Relaxed structures from a DFT study of Ru(chd)(CO)3 adsorbed on Ru(10-15)

They can include metastable forms and reference structures, such as a clean host or a free molecule. Learned potentials proposed many of the starting structures, and made any amorphous part.

A slab (C9H8O3Ru101), relaxed in rev-vdW-DF2 with the first 50 atoms held:
121
Lattice="14.2115 0 0 -6.4626 11.9131 0 0 0 25" pbc="T T F"
Ru 7.378 0.919 6
Ru 6.086 3.301 6
Ru 4.793 5.684 6
Ru 3.501 8.067 6
Ru 2.208 10.449 6
Ru 0.273 0.148 6.134
Ru -1.02 2.53 6.134
Ru -2.312 4.913 6.134
Ru -3.605 7.296 6.134
Ru -4.897 9.678 6.134
Ru 4.793 1.058 6.803
Ru 3.501 3.441 6.803
Ru 2.208 5.824 6.803
Ru 0.916 8.206 6.803
Ru -0.377 10.589 6.803
Ru 11.899 0.287 6.937
Ru 10.607 2.67 6.937
Ru 9.314 5.053 6.937
Ru 8.022 7.435 6.937
Ru 6.729 9.818 6.937
Ru 2.208 1.198 7.607
Ru 0.916 3.581 7.607
Ru -0.377 5.963 7.607
Ru -1.669 8.346 7.607
Ru -2.962 10.729 7.607
Ru 9.314 0.427 7.741
Ru 8.022 2.81 7.741
Ru 6.729 5.192 7.741
Ru 5.437 7.575 7.741
Ru 4.144 9.957 7.741
Ru -0.377 1.338 8.411
Ru -1.669 3.72 8.411
Ru -2.962 6.103 8.411
Ru -4.254 8.485 8.411
Ru -5.547 10.868 8.411
Ru 6.729 0.567 8.544
Ru 5.437 2.949 8.544
Ru 4.144 5.332 8.544
Ru 2.852 7.714 8.544
Ru 1.559 10.097 8.544
Ru 11.25 1.477 9.214
Ru 9.957 3.86 9.214
Ru 8.665 6.242 9.214
Ru 7.372 8.625 9.214
Ru 6.08 11.008 9.214
Ru 4.144 0.706 9.348
Ru 2.852 3.089 9.348
Ru 1.559 5.471 9.348
Ru 0.267 7.854 9.348
Ru -1.026 10.237 9.348
Ru 8.649 1.608 10.009
Ru 7.373 4.012 10.014
Ru 6.085 6.387 10.006
Ru 4.788 8.763 10.017
Ru 3.486 11.157 10.022
Ru 1.57 0.851 10.114
Ru 0.273 3.231 10.119
Ru -1.02 5.611 10.114
Ru -2.303 8 10.116
Ru -3.593 10.38 10.114
Ru 6.082 1.752 10.807
Ru 4.781 4.142 10.804
Ru 3.499 6.517 10.804
Ru 2.201 8.893 10.797
Ru 0.892 11.283 10.787
Ru 11.888 3.352 10.921
Ru 10.595 5.746 10.939
Ru 9.296 8.125 10.933
Ru 8.007 10.516 10.941
Ru 13.176 0.982 10.958
Ru 3.475 1.882 11.649
Ru 0.881 6.65 11.647
Ru -0.394 9.048 11.647
Ru 9.249 3.55 11.709
Ru 2.174 4.266 11.65
Ru 7.987 5.9 11.738
Ru 6.721 8.266 11.723
Ru 5.455 10.653 11.684
Ru -1.691 11.416 11.654
Ru 10.601 1.121 11.774
Ru 0.875 2.039 12.338
Ru -0.415 4.398 12.349
Ru -1.707 6.777 12.339
Ru -2.997 9.153 12.328
Ru -4.278 11.544 12.322
Ru 6.638 3.643 12.477
Ru 5.396 5.993 12.474
Ru 4.101 8.355 12.499
Ru 7.963 1.22 12.601
Ru 2.843 10.782 12.559
Ru 11.345 4.595 13.092
Ru 9.995 6.989 13.088
Ru 8.724 9.325 13.087
Ru 7.48 11.704 13.135
Ru 5.457 1.437 13.245
Ru 12.618 2.147 13.195
Ru 4.17 3.811 13.239
Ru 2.879 6.174 13.238
Ru 1.561 8.544 13.238
Ru 0.274 10.959 13.253
C 9.646 2.103 13.42
O 9.704 3.376 13.809
C 4.13 10.423 14.011
C 12.377 0.644 14.547
O 4.598 9.422 14.539
Ru 10.303 0.501 14.593
O 6.733 11.879 15.193
H 7.768 2.384 15.689
H 7.047 0.189 15.857
H 2.329 10.349 15.895
H 10.141 3.052 16.133
C 2.595 11.388 16.116
C 9.794 2.026 16.275
C 7.91 0.37 16.524
C 8.311 1.852 16.488
C 3.909 11.621 16.625
C 10.741 1.083 16.713
H 4.626 10.824 16.825
H 11.762 1.369 16.969
H 8.036 2.357 17.433
H 7.586 0.071 17.538

A slab (C9H8O3Ru101), relaxed in rev-vdW-DF2 with the first 50 atoms held:
121
Lattice="14.2115 0 0 -6.4626 11.9131 0 0 0 25" pbc="T T F"
Ru 7.378 0.919 6
Ru 6.086 3.301 6
Ru 4.793 5.684 6
Ru 3.501 8.067 6
Ru 2.208 10.449 6
Ru 0.273 0.148 6.134
Ru -1.02 2.53 6.134
Ru -2.312 4.913 6.134
Ru -3.605 7.296 6.134
Ru -4.897 9.678 6.134
Ru 4.793 1.058 6.803
Ru 3.501 3.441 6.803
Ru 2.208 5.824 6.803
Ru 0.916 8.206 6.803
Ru -0.377 10.589 6.803
Ru 11.899 0.287 6.937
Ru 10.607 2.67 6.937
Ru 9.314 5.053 6.937
Ru 8.022 7.435 6.937
Ru 6.729 9.818 6.937
Ru 2.208 1.198 7.607
Ru 0.916 3.581 7.607
Ru -0.377 5.963 7.607
Ru -1.669 8.346 7.607
Ru -2.962 10.729 7.607
Ru 9.314 0.427 7.741
Ru 8.022 2.81 7.741
Ru 6.729 5.192 7.741
Ru 5.437 7.575 7.741
Ru 4.144 9.957 7.741
Ru -0.377 1.338 8.411
Ru -1.669 3.72 8.411
Ru -2.962 6.103 8.411
Ru -4.254 8.485 8.411
Ru -5.547 10.868 8.411
Ru 6.729 0.567 8.544
Ru 5.437 2.949 8.544
Ru 4.144 5.332 8.544
Ru 2.852 7.714 8.544
Ru 1.559 10.097 8.544
Ru 11.25 1.477 9.214
Ru 9.957 3.86 9.214
Ru 8.665 6.242 9.214
Ru 7.372 8.625 9.214
Ru 6.08 11.008 9.214
Ru 4.144 0.706 9.348
Ru 2.852 3.089 9.348
Ru 1.559 5.471 9.348
Ru 0.267 7.854 9.348
Ru -1.026 10.237 9.348
Ru 8.662 1.619 10.018
Ru 7.367 4.009 10
Ru 6.085 6.385 10.009
Ru 4.8 8.767 10.007
Ru 3.494 11.139 10.007
Ru 1.571 0.852 10.12
Ru 0.267 3.225 10.114
Ru -1.02 5.614 10.118
Ru -2.312 7.994 10.115
Ru -3.599 10.382 10.118
Ru 6.085 1.755 10.823
Ru 4.777 4.143 10.782
Ru 3.488 6.523 10.793
Ru 2.205 8.904 10.789
Ru 0.915 11.284 10.787
Ru 13.174 0.989 10.938
Ru 11.876 3.355 10.939
Ru 10.59 5.735 10.945
Ru 9.299 8.124 10.931
Ru 8.008 10.512 10.93
Ru 3.483 1.869 11.649
Ru 2.149 4.262 11.635
Ru -0.409 9.018 11.627
Ru -1.695 11.428 11.638
Ru 10.608 1.076 11.69
Ru 7.997 5.897 11.737
Ru 0.881 6.643 11.653
Ru 6.703 8.263 11.75
Ru 5.415 10.641 11.737
Ru 9.248 3.527 11.79
Ru 0.851 2.008 12.345
Ru -0.419 4.394 12.329
Ru -1.724 6.78 12.344
Ru -3.003 9.16 12.334
Ru -4.301 11.548 12.337
Ru 6.696 3.692 12.54
Ru 5.384 6.038 12.455
Ru 4.101 8.393 12.466
Ru 2.82 10.747 12.462
Ru 8.098 1.223 12.606
Ru 12.542 2.188 13.115
Ru 11.299 4.582 13.118
Ru 9.997 6.984 13.084
Ru 8.698 9.346 13.081
Ru 7.412 11.714 13.082
Ru 4.066 3.837 13.221
Ru 2.871 6.214 13.218
Ru 1.612 8.546 13.214
Ru 0.282 10.838 13.24
Ru 5.557 1.483 13.385
C 9.417 2.657 13.638
O 10.63 2.752 14.151
C 5.891 3.388 14.476
C 7.012 0.626 14.625
Ru 7.674 2.52 14.887
O 5.043 4.071 15.113
O 0.644 11.471 15.271
H 10.388 4.518 15.801
H 7.977 5.233 15.847
C 8.3 4.254 16.219
H 11.024 2.364 16.43
H 9.203 0.676 16.47
C 8.963 1.739 16.568
C 9.748 4.128 16.613
C 10.101 2.668 16.938
C 7.309 3.446 16.853
C 7.652 2.074 17.022
H 6.302 3.806 17.062
H 6.923 1.34 17.368
H 9.936 4.788 17.48
H 10.284 2.549 18.022

A slab (C9H8O3Ru101), relaxed in rev-vdW-DF2 with the first 50 atoms held:
121
Lattice="14.2115 0 0 -6.4626 11.9131 0 0 0 25" pbc="T T F"
Ru 7.378 0.919 6
Ru 6.086 3.301 6
Ru 4.793 5.684 6
Ru 3.501 8.067 6
Ru 2.208 10.449 6
Ru 0.273 0.148 6.134
Ru -1.02 2.53 6.134
Ru -2.312 4.913 6.134
Ru -3.605 7.296 6.134
Ru -4.897 9.678 6.134
Ru 4.793 1.058 6.803
Ru 3.501 3.441 6.803
Ru 2.208 5.824 6.803
Ru 0.916 8.206 6.803
Ru -0.377 10.589 6.803
Ru 11.899 0.287 6.937
Ru 10.607 2.67 6.937
Ru 9.314 5.053 6.937
Ru 8.022 7.435 6.937
Ru 6.729 9.818 6.937
Ru 2.208 1.198 7.607
Ru 0.916 3.581 7.607
Ru -0.377 5.963 7.607
Ru -1.669 8.346 7.607
Ru -2.962 10.729 7.607
Ru 9.314 0.427 7.741
Ru 8.022 2.81 7.741
Ru 6.729 5.192 7.741
Ru 5.437 7.575 7.741
Ru 4.144 9.957 7.741
Ru -0.377 1.338 8.411
Ru -1.669 3.72 8.411
Ru -2.962 6.103 8.411
Ru -4.254 8.485 8.411
Ru -5.547 10.868 8.411
Ru 6.729 0.567 8.544
Ru 5.437 2.949 8.544
Ru 4.144 5.332 8.544
Ru 2.852 7.714 8.544
Ru 1.559 10.097 8.544
Ru 11.25 1.477 9.214
Ru 9.957 3.86 9.214
Ru 8.665 6.242 9.214
Ru 7.372 8.625 9.214
Ru 6.08 11.008 9.214
Ru 4.144 0.706 9.348
Ru 2.852 3.089 9.348
Ru 1.559 5.471 9.348
Ru 0.267 7.854 9.348
Ru -1.026 10.237 9.348
Ru 8.664 1.622 10.016
Ru 7.371 4.008 10.012
Ru 6.087 6.391 10.009
Ru 4.796 8.774 10.011
Ru 3.495 11.156 9.997
Ru 1.571 0.841 10.12
Ru 0.273 3.221 10.122
Ru -1.016 5.618 10.115
Ru -2.303 7.995 10.125
Ru -3.611 10.379 10.121
Ru 6.068 1.757 10.788
Ru 4.79 4.136 10.799
Ru 3.498 6.516 10.793
Ru 2.188 8.885 10.79
Ru 0.903 11.288 10.796
Ru 13.192 0.973 10.949
Ru 11.884 3.373 10.943
Ru 10.593 5.735 10.95
Ru 9.296 8.121 10.936
Ru 7.999 10.516 10.949
Ru 2.16 4.267 11.626
Ru -1.705 11.39 11.627
Ru 10.576 1.155 11.709
Ru 3.475 1.884 11.654
Ru 9.275 3.522 11.704
Ru 7.995 5.889 11.739
Ru 0.886 6.663 11.661
Ru 6.706 8.269 11.732
Ru -0.401 9.037 11.651
Ru 5.404 10.65 11.745
Ru 0.939 2.005 12.343
Ru -0.411 4.426 12.335
Ru -1.729 6.758 12.349
Ru -3.005 9.16 12.338
Ru -4.294 11.539 12.345
Ru 8.032 1.273 12.504
Ru 6.719 3.636 12.499
Ru 5.388 6.019 12.468
Ru 4.094 8.366 12.466
Ru 2.868 10.744 12.48
Ru 12.629 2.241 13.101
Ru 11.287 4.573 13.138
Ru 9.981 6.982 13.092
Ru 8.73 9.328 13.088
Ru 7.396 11.743 13.148
Ru 2.902 6.195 13.228
Ru 1.602 8.539 13.234
Ru 5.45 1.426 13.258
Ru 4.192 3.857 13.271
Ru 0.289 10.969 13.26
C 8.921 0.077 14.09
Ru 10.996 0.177 14.183
C 11.022 2.2 14.269
C 5.611 2.983 14.555
H 7.453 10.571 14.708
O 10.504 3.185 14.792
H 5.344 9.389 14.918
O 1.537 11.717 14.915
C 6.566 11.235 15.122
C 5.401 10.402 15.326
O 5.931 3.222 15.676
H 0.06 0.871 15.994
C 4.33 10.974 16.059
H 3.397 10.428 16.207
C 13.46 0.194 16.297
C 10.939 0.439 16.394
H 12.349 2.048 16.608
H 10.05 0.957 16.766
C 12.269 0.983 16.871
H 7.417 11.433 17.066
H 12.286 0.941 17.975

A slab (C9H8O3Ru101), relaxed in rev-vdW-DF2 with the first 50 atoms held:
121
Lattice="14.2115 0 0 -6.4626 11.9131 0 0 0 25" pbc="T T F"
Ru 7.378 0.919 6
Ru 6.086 3.301 6
Ru 4.793 5.684 6
Ru 3.501 8.067 6
Ru 2.208 10.449 6
Ru 0.273 0.148 6.134
Ru -1.02 2.53 6.134
Ru -2.312 4.913 6.134
Ru -3.605 7.296 6.134
Ru -4.897 9.678 6.134
Ru 4.793 1.058 6.803
Ru 3.501 3.441 6.803
Ru 2.208 5.824 6.803
Ru 0.916 8.206 6.803
Ru -0.377 10.589 6.803
Ru 11.899 0.287 6.937
Ru 10.607 2.67 6.937
Ru 9.314 5.053 6.937
Ru 8.022 7.435 6.937
Ru 6.729 9.818 6.937
Ru 2.208 1.198 7.607
Ru 0.916 3.581 7.607
Ru -0.377 5.963 7.607
Ru -1.669 8.346 7.607
Ru -2.962 10.729 7.607
Ru 9.314 0.427 7.741
Ru 8.022 2.81 7.741
Ru 6.729 5.192 7.741
Ru 5.437 7.575 7.741
Ru 4.144 9.957 7.741
Ru -0.377 1.338 8.411
Ru -1.669 3.72 8.411
Ru -2.962 6.103 8.411
Ru -4.254 8.485 8.411
Ru -5.547 10.868 8.411
Ru 6.729 0.567 8.544
Ru 5.437 2.949 8.544
Ru 4.144 5.332 8.544
Ru 2.852 7.714 8.544
Ru 1.559 10.097 8.544
Ru 11.25 1.477 9.214
Ru 9.957 3.86 9.214
Ru 8.665 6.242 9.214
Ru 7.372 8.625 9.214
Ru 6.08 11.008 9.214
Ru 4.144 0.706 9.348
Ru 2.852 3.089 9.348
Ru 1.559 5.471 9.348
Ru 0.267 7.854 9.348
Ru -1.026 10.237 9.348
Ru 8.677 1.62 10.006
Ru 7.371 3.992 10.008
Ru 6.075 6.384 10.017
Ru 4.786 8.774 9.997
Ru 3.5 11.15 10.009
Ru 1.566 0.846 10.115
Ru 0.279 3.235 10.119
Ru -1.014 5.617 10.12
Ru -2.317 7.991 10.114
Ru -3.605 10.379 10.117
Ru 6.083 1.756 10.789
Ru 4.795 4.136 10.786
Ru 3.503 6.517 10.815
Ru 2.193 8.907 10.787
Ru 0.903 11.287 10.794
Ru 13.176 0.976 10.931
Ru 11.885 3.364 10.931
Ru 10.588 5.754 10.939
Ru 9.291 8.119 10.939
Ru 8.006 10.499 10.947
Ru 3.471 1.872 11.627
Ru 2.184 4.282 11.638
Ru -0.431 9.024 11.639
Ru 10.581 1.116 11.748
Ru 9.291 3.493 11.737
Ru 8.024 5.843 11.693
Ru 0.893 6.637 11.652
Ru 5.413 10.665 11.735
Ru -1.704 11.408 11.654
Ru 6.662 8.295 11.787
Ru 0.875 2.012 12.333
Ru -0.424 4.4 12.338
Ru -1.734 6.774 12.347
Ru -3.004 9.16 12.329
Ru -4.308 11.543 12.344
Ru 7.978 1.246 12.466
Ru 6.691 3.599 12.466
Ru 4.107 8.456 12.537
Ru 2.799 10.808 12.454
Ru 5.509 5.98 12.612
Ru 12.579 2.199 13.081
Ru 11.288 4.565 13.083
Ru 9.957 6.956 13.117
Ru 8.714 9.343 13.118
Ru 7.413 11.749 13.085
Ru 5.492 1.397 13.215
Ru 4.154 3.689 13.241
Ru 1.493 8.597 13.231
Ru 0.284 10.978 13.22
Ru 2.954 6.233 13.36
C 6.826 7.375 13.595
O 8.018 7.519 14.156
C 3.391 8.276 14.463
C 4.316 5.374 14.689
Ru 5.045 7.216 14.929
O 2.527 8.93 15.099
O 4.368 4.282 15.293
H 7.469 6.129 15.977
H 7.192 8.631 16.181
C 6.552 6.511 16.432
C 6.405 7.936 16.477
H 4.808 9.433 16.726
C 5.091 8.381 16.79
C 4.141 7.336 17.001
H 3.088 7.627 17.009
H 5.942 4.599 17.181
C 5.931 5.649 17.502
H 3.779 5.305 17.579
C 4.496 6.108 17.802
H 6.564 5.71 18.407
H 4.365 6.349 18.873
